Relaxed surfaces of Ba3NaO2 (Pmmn)

Miller indices refer to the conventional cell with roughly a = 4.2 Å, b = 13.3 Å, c = 7.9 Å. A slab's termination, or an adsorbate's site, needn't be the most stable one. Unless it was free, the lattice is the bulk crystal's, which may come from another functional.

A (011) slab (12 Ba, 4 Na and 8 O atoms, net moment 1.8 μB), relaxed in r2SCAN with the first 9 atoms held:
24
Lattice="4.319 0 0 0 16.2772 0 0 0 29.0404" pbc="T T F"
Na 3.239 11.569 11.673
Na 1.08 4.709 13.91
O 1.08 15.75 13.933
Ba 3.239 0.82 14.128
Ba 1.08 9.407 14.912
Ba 1.08 13.705 15.411
O 3.239 8.892 16.173
O 1.08 11.393 16.422
Ba 3.239 6.58 17.184
Ba 1.08 5.514 8.014
Ba 1.08 9.653 8.607
O 3.239 5.011 9.202
O 1.08 7.509 9.542
Ba 3.239 2.739 10.413
Ba 3.239 6.939 10.839
Ba 1.08 15.454 11.46
O 3.239 0.523 11.621
Ba 3.239 10.859 17.674
Na 3.239 15.476 18.521
Ba 1.08 3.206 18.601
O 3.239 4.573 18.635
Na 1.08 8.657 20.669
O 1.08 3.788 20.881
Ba 3.239 4.871 21.176
